Relaxed crystal structures

Er3Ni6Sn5 (Immm), relaxed in r2SCAN:
{"group": "Immm", "cell": {"a": 4.32, "b": 9.519, "c": 12.154}, "sites": [["Er", "2a", 0, 0, 0], ["Er", "4i", 0, 0, 0.3114], ["Ni", "4h", 0, 0.1757, 0.5], ["Ni", "8l", 0, 0.2767, 0.115], ["Sn", "2d", 0.5, 0, 0.5], ["Sn", "8l", 0, 0.342, 0.3314]]}

Ni3Sn7 (Im-3m), relaxed in r2SCAN:
{"group": "Im-3m", "cell": {"a": 9.344}, "sites": [["Ni", "12e", 0.3396, 0, 0], ["Sn", "12d", 0.25, 0, 0.5], ["Sn", "16f", 0.1625, 0.1625, 0.1625]]}

ErNiSn4 (Cmmm), relaxed in r2SCAN:
{"group": "Cmmm", "cell": {"a": 4.365, "b": 28.532, "c": 4.407}, "sites": [["Er", "4i", 0, 0.3083, 0], ["Ni", "4j", 0, 0.0518, 0.5], ["Sn", "2a", 0, 0, 0], ["Sn", "2c", 0.5, 0, 0.5], ["Sn", "4i", 0, 0.1082, 0], ["Sn", "4j", 0, 0.2151, 0.5], ["Sn", "4j", 0, 0.3914, 0.5]]}

Ni7Sn8 (P2/m), relaxed in r2SCAN:
{"group": "P2/m", "cell": {"a": 5.179, "b": 4.065, "c": 12.348, "beta": 100.68}, "sites": [["Ni", "1a", 0, 0, 0], ["Ni", "1d", 0.5, 0, 0], ["Ni", "1f", 0, 0.5, 0.5], ["Ni", "2m", 0.3728, 0, 0.2193], ["Ni", "2n", 0.1246, 0.5, 0.2931], ["Sn", "2m", 0.1471, 0, 0.8161], ["Sn", "2m", 0.2388, 0, 0.4301], ["Sn", "2n", 0.2768, 0.5, 0.0809], ["Sn", "2n", 0.3609, 0.5, 0.6687]]}

Er6Ni2Sn (Immm), relaxed in r2SCAN:
{"group": "Immm", "cell": {"a": 9.194, "b": 9.566, "c": 9.981}, "sites": [["Er", "8l", 0, 0.2932, 0.23], ["Er", "8m", 0.1913, 0, 0.1736], ["Er", "8n", 0.295, 0.3188, 0], ["Ni", "4g", 0, 0.1464, 0], ["Ni", "4i", 0, 0, 0.3744], ["Sn", "2b", 0, 0.5, 0.5], ["Sn", "2d", 0.5, 0, 0.5]]}

Er2NiSn6 (Cmmm), relaxed in r2SCAN:
{"group": "Cmmm", "cell": {"a": 4.311, "b": 22.658, "c": 4.369}, "sites": [["Er", "4i", 0, 0.1761, 0], ["Ni", "2c", 0.5, 0, 0.5], ["Sn", "4i", 0, 0.4312, 0], ["Sn", "4j", 0, 0.0696, 0.5], ["Sn", "4j", 0, 0.294, 0.5]]}

Ni4Sn (Imma), relaxed in r2SCAN:
{"group": "Imma", "cell": {"a": 3.919, "b": 5.137, "c": 12.207}, "sites": [["Ni", "4a", 0, 0, 0], ["Ni", "4e", 0, 0.25, 0.3909], ["Ni", "8h", 0, 0.0206, 0.1976], ["Sn", "4e", 0, 0.25, 0.6079]]}

Ni3Sn4 (C2/m), relaxed in r2SCAN:
{"group": "C2/m", "cell": {"a": 12.181, "b": 4.06, "c": 5.2, "beta": 105.09}, "sites": [["Ni", "2a", 0, 0, 0], ["Ni", "4i", 0.2154, 0, 0.3362], ["Sn", "4i", 0.1722, 0, 0.8126], ["Sn", "4i", 0.4274, 0, 0.6864]]}
